Relaxed structures from a DFT study of Ni on Al's site at the superlattice intrinsic stacking fault on (111) in Al3Sc (Pm-3m)

They can include metastable forms and reference structures, such as a clean host or a free molecule. Learned potentials proposed many of the starting structures, and made any amorphous part.

A guest at one site (Al89NiSc30), relaxed in r2SCAN:
120
Lattice="8.6692 -5.0052 0 0 10.0104 0 -2.8897 -1.6684 23.5511" pbc="T T T"
Sc 5.78 -3.331 1.212
Al 1.444 -0.828 1.212
Al 4.335 -0.828 1.212
Al 7.224 -0.828 1.213
Al 0 1.674 1.213
Sc 2.889 1.673 1.213
Al 5.78 1.673 1.213
Al 1.446 4.177 1.212
Al 4.335 4.177 1.212
Al 7.225 4.177 1.212
Sc 0 6.68 1.213
Al 2.889 6.679 1.212
Al 7.227 -4.166 3.579
Sc 2.89 -1.662 3.575
Al 5.781 -1.661 3.578
Al 1.446 0.84 3.58
Al 4.335 0.839 3.58
Al 7.225 0.84 3.579
Sc 0.001 3.343 3.576
Al 2.89 3.342 3.58
Sc 5.779 3.341 3.576
Al 1.446 5.845 3.58
Al 4.335 5.844 3.577
Al 0.001 8.348 3.58
Al 4.336 -2.496 5.94
Al 7.233 -2.495 5.944
Al 2.891 0.003 5.946
Al 1.445 2.509 5.947
Al 4.339 2.509 5.946
Al 7.225 2.511 5.947
Al 0.003 5.01 5.947
Al 5.783 5.004 5.944
Al 1.45 7.516 5.945
Sc 0.002 0.006 5.963
Sc 5.782 0.006 5.955
Sc 2.891 5.01 5.956
Sc 5.783 -3.329 8.296
Al 1.442 -0.823 8.32
Al 4.332 -0.833 8.299
Al 7.236 -0.83 8.305
Al 0.006 1.673 8.319
Sc 2.89 1.67 8.32
Al 5.785 1.684 8.309
Al 1.441 4.172 8.312
Al 4.345 4.173 8.306
Al 7.231 4.176 8.323
Sc 0.008 6.687 8.319
Al 2.896 6.688 8.296
Al 7.296 -4.205 10.63
Sc 2.887 -1.659 10.648
Al 5.772 -1.585 10.642
Al 4.411 0.796 10.639
Al 7.153 0.792 10.64
Al 2.896 3.431 10.639
Al 1.522 5.802 10.639
Al 4.266 5.815 10.643
Al 1.388 0.756 10.713
Sc 0.003 3.329 10.686
Sc 5.796 3.35 10.687
Al 0.045 8.441 10.713
Sc 2.916 1.705 12.947
Sc -0.015 6.64 12.947
Al 2.848 -3.333 12.979
Sc 5.804 -3.346 12.951
Al -1.253 -0.793 12.973
Ni 1.351 -0.777 12.953
Al 4.314 -0.792 12.979
Al 0.065 1.492 12.973
Al 5.777 1.575 12.981
Al -1.539 4.203 12.979
Al 1.528 4.228 12.98
Al 4.265 4.245 12.978
Al 0.048 -1.63 15.224
Al 1.441 0.779 15.222
Al 4.339 -4.155 15.306
Sc 2.888 -1.664 15.319
Al 5.771 -1.674 15.309
Al -1.446 0.838 15.316
Al 4.325 0.845 15.312
Sc -0.002 3.326 15.285
Al 2.89 3.327 15.316
Sc 5.791 3.349 15.285
Al 1.433 5.848 15.312
Al -1.433 5.851 15.314
Sc 0.007 0.003 17.649
Al 5.785 -5 17.664
Al 1.438 -2.499 17.658
Al 4.34 -2.5 17.668
Al 2.889 0.012 17.657
Sc 5.78 0.007 17.655
Al -1.442 2.504 17.665
Al 1.45 2.497 17.652
Al 4.339 2.51 17.664
Al 0.001 5.005 17.664
Sc 2.889 5.01 17.655
Al -1.434 7.516 17.651
Al 2.89 -3.332 20.03
Sc 5.781 -3.331 20.036
Al -1.444 -0.829 20.027
Al 1.445 -0.828 20.028
Al 4.336 -0.828 20.031
Al 0.002 1.674 20.027
Sc 2.89 1.674 20.03
Al 5.782 1.677 20.026
Al -1.446 4.178 20.03
Al 1.444 4.174 20.027
Al 4.335 4.178 20.03
Sc 0.001 6.681 20.03
Al 4.335 -4.165 22.398
Al 0.001 -1.662 22.395
Sc 2.891 -1.662 22.398
Al 5.781 -1.661 22.396
Al -1.443 0.84 22.395
Al 1.446 0.84 22.396
Al 4.336 0.841 22.394
Sc 0.001 3.343 22.396
Al 2.89 3.342 22.396
Sc 5.78 3.343 22.396
Al -1.444 5.846 22.397
Al 1.447 5.845 22.394

A guest at one site (Al89NiSc30), relaxed in r2SCAN:
120
Lattice="8.6692 -5.0052 0 0 10.0104 0 -2.8897 -1.6684 23.5511" pbc="T T T"
Sc 5.784 -3.334 1.209
Al 1.449 -0.83 1.208
Al 4.34 -0.83 1.207
Al 7.229 -0.832 1.207
Al 0.005 1.669 1.209
Sc 2.895 1.673 1.211
Al 5.784 1.671 1.207
Al 1.45 4.174 1.209
Al 4.34 4.174 1.207
Al 7.229 4.174 1.206
Sc 0.003 6.677 1.212
Al 2.895 6.677 1.21
Al 7.23 -4.168 3.573
Sc 2.892 -1.664 3.572
Al 5.783 -1.662 3.574
Al 1.447 0.838 3.574
Al 4.338 0.837 3.576
Al 7.227 0.838 3.574
Sc 0.004 3.341 3.572
Al 2.892 3.344 3.574
Sc 5.782 3.34 3.571
Al 1.45 5.843 3.575
Al 4.337 5.844 3.573
Al 0.003 8.348 3.574
Al 4.332 -2.494 5.939
Al 7.23 -2.496 5.936
Al 2.892 0.001 5.942
Al 1.446 2.509 5.941
Al 4.34 2.51 5.942
Al 7.222 2.51 5.94
Al 0.003 5.008 5.938
Al 5.781 5.006 5.939
Al 1.449 7.515 5.938
Sc 0 0.004 5.95
Sc 5.782 0.005 5.951
Sc 2.892 5.012 5.951
Sc 5.783 -3.328 8.298
Al 1.453 -0.831 8.299
Al 4.331 -0.831 8.303
Al 7.234 -0.831 8.297
Al 0.002 1.682 8.294
Sc 2.893 1.675 8.32
Al 5.782 1.683 8.301
Al 1.441 4.176 8.297
Al 4.344 4.175 8.299
Al 7.216 4.171 8.303
Sc 0.003 6.68 8.298
Al 2.893 6.693 8.3
Al 7.286 -4.209 10.641
Al 5.778 -1.579 10.65
Al 1.354 0.793 10.634
Al 7.152 0.801 10.649
Al 2.885 3.447 10.633
Al 1.514 5.815 10.64
Al 4.266 5.814 10.646
Al -0.007 8.426 10.645
Sc 2.896 -1.648 10.675
Al 4.423 0.79 10.658
Sc 0 3.344 10.657
Sc 5.772 3.333 10.677
Sc 2.876 1.682 12.908
Al 2.883 -3.414 12.984
Sc 5.775 -3.313 12.971
Al -1.374 -0.78 12.984
Al 1.37 -0.787 12.988
Al 0.001 1.594 12.99
Al -1.519 4.219 12.975
Al 1.513 4.216 12.989
Al 4.26 4.223 12.988
Sc -0.02 6.673 12.97
Al 4.38 -0.734 13.072
Al 5.72 1.586 13.072
Al 4.343 -4.164 15.323
Al 0.002 -1.672 15.325
Sc 2.87 -1.702 15.312
Al 5.725 -1.568 15.322
Al 1.569 0.843 15.315
Al -1.441 0.86 15.323
Ni 4.302 0.855 15.288
Al 2.947 3.234 15.317
Sc -0.006 3.344 15.311
Sc 5.802 3.376 15.309
Al -1.556 5.843 15.319
Al 1.427 5.829 15.324
Al 2.952 0.04 17.57
Al 4.336 2.437 17.571
Al 5.786 -5.008 17.675
Al 1.455 -2.499 17.676
Al 4.34 -2.5 17.67
Sc 0.021 0.01 17.652
Sc 5.798 -0.005 17.692
Al -1.443 2.508 17.671
Al 1.445 2.508 17.671
Al 0.001 5.01 17.671
Sc 2.896 4.992 17.652
Al -1.44 7.51 17.669
Al 2.898 -3.344 20.03
Sc 5.787 -3.337 20.036
Al -1.429 -0.829 20.03
Al 1.462 -0.829 20.015
Al 4.34 -0.834 20.024
Al 0.012 1.667 20.029
Sc 2.905 1.666 20.015
Al 5.787 1.672 20.024
Al -1.435 4.172 20.036
Al 1.457 4.171 20.029
Al 4.345 4.163 20.016
Sc 0.009 6.678 20.036
Al 4.34 -4.172 22.393
Al 0.009 -1.662 22.392
Sc 2.898 -1.666 22.39
Al 5.787 -1.665 22.395
Al -1.437 0.836 22.396
Al 1.454 0.837 22.39
Al 4.342 0.837 22.39
Sc 0.008 3.34 22.396
Al 2.898 3.339 22.389
Sc 5.787 3.34 22.391
Al -1.438 5.842 22.396
Al 1.452 5.842 22.395

A guest at one site (Al89NiSc30), relaxed in r2SCAN:
120
Lattice="8.6692 -5.0052 0 0 10.0104 0 -2.8897 -1.6684 23.5511" pbc="T T T"
Sc 5.784 -3.335 1.203
Al 1.451 -0.831 1.206
Al 4.338 -0.835 1.201
Al 7.229 -0.832 1.207
Al 0.007 1.674 1.203
Sc 2.896 1.671 1.203
Al 5.786 1.67 1.206
Al 1.451 4.173 1.2
Al 4.339 4.174 1.202
Al 7.231 4.175 1.205
Sc 0.006 6.676 1.208
Al 2.897 6.675 1.201
Al 7.23 -4.167 3.568
Sc 2.893 -1.665 3.566
Al 5.783 -1.664 3.57
Al 1.449 0.839 3.568
Al 4.34 0.836 3.568
Al 7.227 0.837 3.57
Sc 0.004 3.342 3.569
Al 2.893 3.343 3.567
Sc 5.782 3.341 3.568
Al 1.452 5.842 3.568
Al 4.337 5.843 3.567
Al 0.004 8.349 3.57
Al 4.335 -2.496 5.933
Al 7.229 -2.495 5.933
Sc 0.002 0.006 5.947
Al 2.892 0.002 5.933
Sc 5.782 0.006 5.947
Al 1.444 2.509 5.934
Al 4.34 2.51 5.932
Al 7.224 2.511 5.934
Al 0.002 5.009 5.934
Sc 2.891 5.01 5.946
Al 5.782 5.008 5.933
Al 1.45 7.515 5.932
Sc 5.781 -3.329 8.298
Al 1.453 -0.829 8.291
Al 4.329 -0.83 8.294
Al 7.233 -0.83 8.295
Al 0.003 1.683 8.295
Sc 2.893 1.677 8.296
Al 5.781 1.683 8.292
Al 1.44 4.174 8.299
Al 4.343 4.175 8.292
Al 7.219 4.175 8.294
Sc 0.003 6.682 8.299
Al 2.893 6.688 8.292
Al 7.295 -4.204 10.639
Al 5.776 -1.577 10.638
Al 1.377 0.802 10.646
Al 4.398 0.804 10.644
Al 7.15 0.802 10.639
Al 2.889 3.423 10.645
Al 1.516 5.804 10.639
Al 4.264 5.804 10.64
Al 0.001 8.433 10.64
Sc 2.889 -1.661 10.656
Sc -0.001 3.345 10.675
Sc 5.781 3.346 10.655
Al 2.893 -3.406 12.984
Sc 5.78 -3.331 12.965
Al -1.379 -0.793 12.984
Al 1.375 -0.781 13.001
Al 4.394 -0.784 12.988
Al 0.001 1.576 12.998
Al 5.77 1.599 12.988
Sc 2.878 1.68 12.987
Al -1.534 4.228 12.986
Al 1.529 4.225 12.997
Al 4.258 4.215 13
Sc -0.001 6.678 12.964
Al 4.335 -4.165 15.322
Al -0.002 -1.664 15.324
Sc 2.887 -1.65 15.329
Al 5.781 -1.674 15.334
Al -1.448 0.84 15.331
Al 4.332 0.839 15.328
Sc -0.015 3.349 15.273
Sc 5.764 3.335 15.329
Al -1.436 5.846 15.332
Al 1.441 5.845 15.331
Al 1.449 0.911 15.424
Al 2.828 3.3 15.427
Al 5.783 -4.996 17.677
Al 1.443 -2.503 17.678
Al 4.351 -2.483 17.678
Sc -0.017 -0.032 17.664
Sc 5.781 0.005 17.665
Al 2.835 0.108 17.68
Al -1.323 2.507 17.675
Ni 1.436 2.514 17.671
Al 4.215 2.503 17.679
Al 0.061 4.907 17.673
Sc 2.915 5.045 17.664
Al -1.449 7.492 17.678
Al 0.063 1.707 19.932
Al 1.448 4.106 19.931
Al 2.895 -3.346 20.035
Sc 5.798 -3.327 20.03
Al -1.43 -0.826 20.035
Al 1.447 -0.83 20.029
Al 4.34 -0.828 20.028
Al 5.782 1.67 20.028
Al -1.444 4.177 20.031
Al 4.337 4.176 20.029
Sc 0.005 6.662 20.03
Sc 2.91 1.662 20.068
Al 4.349 -4.165 22.394
Al 0.008 -1.673 22.393
Sc 2.897 -1.668 22.391
Al 5.792 -1.668 22.391
Al -1.428 0.84 22.378
Al 1.448 0.835 22.386
Al 4.347 0.834 22.397
Sc 0.015 3.336 22.376
Al 2.897 3.344 22.384
Sc 5.789 3.342 22.391
Al -1.432 5.84 22.392
Al 1.455 5.831 22.378

A guest at one site (Al89NiSc30), relaxed in r2SCAN:
120
Lattice="8.6692 -5.0052 0 0 10.0104 0 -2.8897 -1.6684 23.5511" pbc="T T T"
Sc 5.785 -3.337 1.205
Al 1.462 -0.829 1.19
Al 4.338 -0.834 1.196
Al 7.236 -0.835 1.208
Al 0.011 1.668 1.202
Sc 2.904 1.667 1.19
Al 5.786 1.674 1.196
Al 1.456 4.171 1.201
Al 4.344 4.163 1.19
Al 7.239 4.177 1.203
Sc 0.008 6.678 1.205
Al 2.896 6.668 1.204
Al 7.232 -4.169 3.568
Sc 2.896 -1.666 3.56
Al 5.786 -1.664 3.567
Al 1.451 0.836 3.561
Al 4.343 0.836 3.563
Al 7.23 0.836 3.567
Sc 0.007 3.339 3.565
Al 2.898 3.341 3.562
Sc 5.785 3.339 3.56
Al 1.452 5.841 3.568
Al 4.338 5.839 3.564
Al 0.007 8.35 3.564
Al 4.337 -2.498 5.928
Al 7.232 -2.497 5.93
Sc 0.004 0.005 5.943
Al 2.895 0.002 5.927
Sc 5.784 0.004 5.944
Al 1.449 2.509 5.928
Al 4.342 2.509 5.927
Al 7.227 2.508 5.929
Al 0.005 5.007 5.93
Sc 2.894 5.009 5.942
Al 5.784 5.007 5.93
Al 1.453 7.515 5.927
Sc 5.784 -3.329 8.293
Al 1.456 -0.832 8.287
Al 4.331 -0.833 8.289
Al 7.237 -0.831 8.287
Al 0.005 1.683 8.287
Sc 2.896 1.675 8.292
Al 5.785 1.683 8.286
Al 1.441 4.173 8.288
Al 4.347 4.174 8.285
Al 7.221 4.173 8.288
Sc 0.005 6.68 8.293
Al 2.895 6.689 8.286
Al 7.297 -4.206 10.634
Al 5.78 -1.579 10.634
Al 1.377 0.801 10.636
Al 4.407 0.8 10.636
Al 7.155 0.801 10.635
Al 2.891 3.425 10.635
Al 1.517 5.806 10.635
Al 4.264 5.806 10.634
Al 0.001 8.429 10.635
Sc 2.891 -1.661 10.653
Sc 0.002 3.344 10.655
Sc 5.781 3.344 10.654
Al 2.888 -3.406 12.991
Sc 5.777 -3.331 12.962
Al -1.377 -0.788 12.983
Al 1.377 -0.788 12.989
Al 4.398 -0.789 12.991
Al -0.001 1.594 12.985
Al 5.775 1.592 12.988
Sc 2.887 1.675 12.967
Al -1.518 4.219 12.984
Al 1.514 4.222 12.987
Al 4.262 4.219 12.985
Sc -0.002 6.68 12.967
Al 4.334 -4.158 15.33
Al -0.004 -1.674 15.339
Sc 2.878 -1.659 15.345
Al 5.771 -1.669 15.333
Al -1.461 0.847 15.326
Al 1.452 0.846 15.336
Al 4.313 0.841 15.346
Sc -0.003 3.345 15.324
Al 2.885 3.343 15.33
Sc 5.773 3.341 15.324
Al -1.448 5.846 15.328
Al 1.431 5.86 15.345
Sc -0.016 0.015 17.638
Al 5.781 -4.998 17.689
Al 4.342 -2.502 17.683
Sc 5.766 -0.001 17.677
Al -1.446 2.505 17.69
Al 1.448 2.506 17.687
Al 4.324 2.503 17.682
Al -0.001 5.022 17.681
Sc 2.888 5.025 17.678
Al -1.44 7.512 17.687
Al 1.442 -2.428 17.784
Al 2.829 -0.028 17.784
Sc 5.783 -3.333 20.043
Al 2.835 -3.232 20.041
Al -1.318 -0.828 20.038
Ni 1.447 -0.83 20.04
Al 4.218 -0.832 20.039
Al 0.063 1.565 20.037
Sc 2.915 1.71 20.042
Al 5.783 1.67 20.038
Al -1.455 4.159 20.039
Al 1.449 4.175 20.039
Al 4.345 4.195 20.039
Sc -0.019 6.64 20.043
Al 0.064 -1.631 22.298
Al 1.45 0.769 22.298
Al 4.339 -4.166 22.391
Sc 2.911 -1.674 22.427
Al 5.783 -1.665 22.391
Al -1.443 0.84 22.397
Al 4.339 0.838 22.392
Sc 0.007 3.326 22.386
Al 2.897 3.332 22.397
Sc 5.799 3.347 22.386
Al -1.431 5.846 22.399
Al 1.449 5.843 22.392

A guest at one site (Al89NiSc30), relaxed in r2SCAN:
120
Lattice="8.6692 -5.0052 0 0 10.0104 0 -2.8897 -1.6684 23.5511" pbc="T T T"
Al 5.844 1.706 1.107
Al 7.229 4.105 1.104
Sc 5.786 -3.347 1.199
Al 1.447 -0.831 1.202
Al 4.348 -0.826 1.208
Al 7.228 -0.83 1.203
Al 0.005 1.662 1.208
Sc 2.908 1.677 1.2
Al 1.449 4.176 1.2
Al 4.335 4.178 1.207
Sc 0.022 6.666 1.24
Al 2.892 6.677 1.202
Sc 5.794 3.336 3.547
Al 7.236 -4.181 3.551
Sc 2.898 -1.663 3.562
Al 5.787 -1.671 3.566
Al 1.458 0.839 3.565
Al 4.354 0.839 3.551
Al 7.227 0.834 3.557
Sc 0.007 3.337 3.562
Al 2.902 3.339 3.564
Al 1.459 5.838 3.57
Al 4.346 5.839 3.563
Al 0.007 8.351 3.557
Al 4.339 -2.497 5.928
Al 7.232 -2.501 5.923
Sc 0.006 0.003 5.937
Al 2.898 0.005 5.924
Sc 5.786 0.003 5.937
Al 1.45 2.507 5.927
Al 4.345 2.507 5.921
Al 7.228 2.508 5.923
Al 0.007 5.006 5.927
Sc 2.897 5.008 5.941
Al 5.788 5.005 5.922
Al 1.455 7.513 5.926
Sc 5.786 -3.331 8.289
Al 1.459 -0.832 8.282
Al 4.334 -0.832 8.285
Al 7.239 -0.833 8.282
Al 0.007 1.681 8.283
Sc 2.897 1.675 8.291
Al 5.787 1.683 8.281
Al 1.444 4.171 8.287
Al 4.35 4.173 8.282
Al 7.222 4.171 8.283
Sc 0.007 6.679 8.291
Al 2.898 6.688 8.283
Al 7.299 -4.207 10.629
Al 5.783 -1.582 10.63
Al 1.378 0.799 10.631
Al 4.409 0.798 10.631
Al 7.157 0.798 10.63
Al 2.894 3.424 10.63
Al 1.52 5.804 10.63
Al 4.269 5.804 10.63
Al 0.003 8.43 10.63
Sc 2.894 -1.662 10.65
Sc 0.005 3.343 10.651
Sc 5.785 3.341 10.651
Al 2.891 -3.411 12.983
Sc 5.781 -3.332 12.963
Al -1.375 -0.79 12.983
Al 1.375 -0.79 12.985
Al 4.405 -0.789 12.985
Al 0.001 1.591 12.983
Al 5.78 1.593 12.985
Sc 2.89 1.673 12.96
Al -1.516 4.217 12.983
Al 1.517 4.218 12.982
Al 4.267 4.217 12.984
Sc 0 6.677 12.96
Al 4.342 -4.158 15.33
Al -0.005 -1.675 15.333
Sc 2.887 -1.663 15.329
Al 5.775 -1.671 15.335
Al -1.455 0.842 15.33
Al 1.449 0.844 15.327
Al 4.325 0.844 15.334
Sc -0.004 3.342 15.322
Al 2.886 3.334 15.329
Sc 5.776 3.341 15.328
Al -1.44 5.85 15.332
Al 1.435 5.849 15.329
Al 5.777 -4.989 17.685
Al 1.432 -2.502 17.686
Al 4.331 -2.487 17.7
Sc -0.003 0.005 17.673
Al 2.887 0.005 17.695
Sc 5.769 0.011 17.688
Al -1.455 2.51 17.688
Al 1.439 2.511 17.682
Al 4.334 2.51 17.695
Al -0.008 5.016 17.688
Sc 2.888 5.014 17.673
Al -1.456 7.511 17.7
Al 2.889 -3.324 20.041
Al -1.452 -0.831 20.042
Al 1.444 -0.827 20.047
Al 0.001 1.673 20.048
Sc 2.872 1.685 20.016
Al -1.443 4.175 20.042
Al 4.334 4.178 20.047
Sc 5.777 -3.317 20.056
Al 4.335 -0.758 20.145
Al 5.719 1.639 20.143
Al 1.446 4.176 20.05
Sc -0.014 6.673 20.055
Al 4.337 -4.166 22.402
Al 0.002 -1.663 22.4
Sc 2.871 -1.7 22.4
Al 5.724 -1.561 22.403
Al 1.568 0.842 22.401
Ni 4.335 0.838 22.399
Al -1.433 0.857 22.4
Al 2.95 3.24 22.399
Sc 0.001 3.342 22.4
Sc 5.804 3.378 22.399
Al -1.565 5.842 22.401
Al 1.438 5.826 22.401
